Relaxed structures: CoAl(110) on Ta-ended Ta2AlC(0001) (211 MAX structure)

The metal film is strained to fit the substrate, and the learned potential PET-MAD placed it. DFT then relaxed the substrate's upper half and the film's two nearest planes, with the rest of the film rigid.

The substrate's slab alone (16 Al, 16 C and 32 Ta atoms), relaxed in r2SCAN+rVV10:
64
Lattice="0 5.3151 0 -12.2747 0 0 0 0 31.1333" pbc="T T F"
Al -9.209 1.773 5.5
Al -6.14 1.773 5.5
Al -3.071 1.773 5.5
Al -0.003 1.773 5.5
Al -10.743 4.431 5.5
Al -7.674 4.431 5.5
Al -4.606 4.431 5.5
Al -1.537 4.431 5.5
Ta -10.746 0.889 7.719
Ta -7.677 0.889 7.719
Ta -4.609 0.889 7.719
Ta -1.54 0.889 7.719
Ta -9.212 3.547 7.719
Ta -6.143 3.547 7.719
Ta -3.074 3.547 7.719
Ta -0.006 3.547 7.719
C -9.209 0.002 8.976
C -6.14 0.002 8.976
C -3.072 0.002 8.976
C -0.003 0.002 8.976
C -10.743 2.659 8.976
C -7.675 2.659 8.976
C -4.606 2.659 8.976
C -1.537 2.659 8.976
Ta -9.206 1.772 10.237
Ta -6.137 1.772 10.237
Ta -3.069 1.772 10.237
Ta 0 1.772 10.237
Ta -10.74 4.429 10.237
Ta -7.672 4.429 10.237
Ta -4.603 4.429 10.237
Ta -1.534 4.429 10.237
Al -10.74 0.886 12.456
Al -7.672 0.886 12.456
Al -4.603 0.886 12.456
Al -1.534 0.886 12.456
Al -9.206 3.543 12.456
Al -6.137 3.543 12.456
Al -3.069 3.543 12.456
Al 0 3.543 12.456
Ta -12.273 1.771 14.699
Ta -9.204 1.771 14.699
Ta -6.135 1.771 14.699
Ta -3.067 1.771 14.699
Ta -10.739 4.429 14.699
Ta -7.67 4.429 14.699
Ta -4.601 4.429 14.699
Ta -1.532 4.429 14.699
C -10.738 2.657 15.964
C -7.67 2.657 15.964
C -4.601 2.657 15.964
C -1.532 2.657 15.964
C -12.273 5.314 15.964
C -9.204 5.314 15.964
C -6.135 5.314 15.964
C -3.067 5.314 15.964
Ta -10.738 0.885 17.164
Ta -7.669 0.885 17.164
Ta -4.6 0.885 17.164
Ta -1.532 0.885 17.164
Ta -12.272 3.542 17.164
Ta -9.203 3.542 17.164
Ta -6.135 3.542 17.164
Ta -3.066 3.542 17.164

The strained film alone (24 Al and 24 Co atoms), relaxed in r2SCAN+rVV10:
48
Lattice="0 5.3151 0 -12.2747 0 0 0 0 31.1333" pbc="T T F"
Al -11.753 0.151 19.221
Al -7.662 0.151 19.221
Al -3.57 0.151 19.221
Al -11.753 2.808 19.221
Al -7.662 2.808 19.221
Al -3.57 2.808 19.221
Co -9.707 1.48 19.419
Co -5.616 1.48 19.419
Co -1.524 1.48 19.419
Co -9.707 4.137 19.419
Co -5.616 4.137 19.419
Co -1.524 4.137 19.419
Al -9.708 0.151 21.353
Al -5.617 0.151 21.353
Al -1.525 0.151 21.353
Co -11.754 1.48 21.359
Co -7.662 1.48 21.359
Co -3.571 1.48 21.359
Al -9.708 2.808 21.353
Al -5.617 2.808 21.353
Al -1.525 2.808 21.353
Co -11.754 4.137 21.359
Co -7.662 4.137 21.359
Co -3.571 4.137 21.359
Al -11.754 0.15 23.371
Al -7.663 0.15 23.371
Al -3.571 0.15 23.371
Co -9.709 1.479 23.371
Co -5.617 1.479 23.371
Co -1.526 1.479 23.371
Al -11.754 2.808 23.371
Al -7.663 2.808 23.371
Al -3.571 2.808 23.371
Co -9.709 4.137 23.371
Co -5.617 4.137 23.371
Co -1.526 4.137 23.371
Al -9.709 0.15 25.363
Al -5.617 0.15 25.363
Al -1.526 0.15 25.363
Co -11.754 1.479 25.363
Co -7.663 1.479 25.363
Co -3.571 1.479 25.363
Al -9.709 2.808 25.363
Al -5.617 2.808 25.363
Al -1.526 2.808 25.363
Co -11.754 4.137 25.363
Co -7.663 4.137 25.363
Co -3.571 4.137 25.363
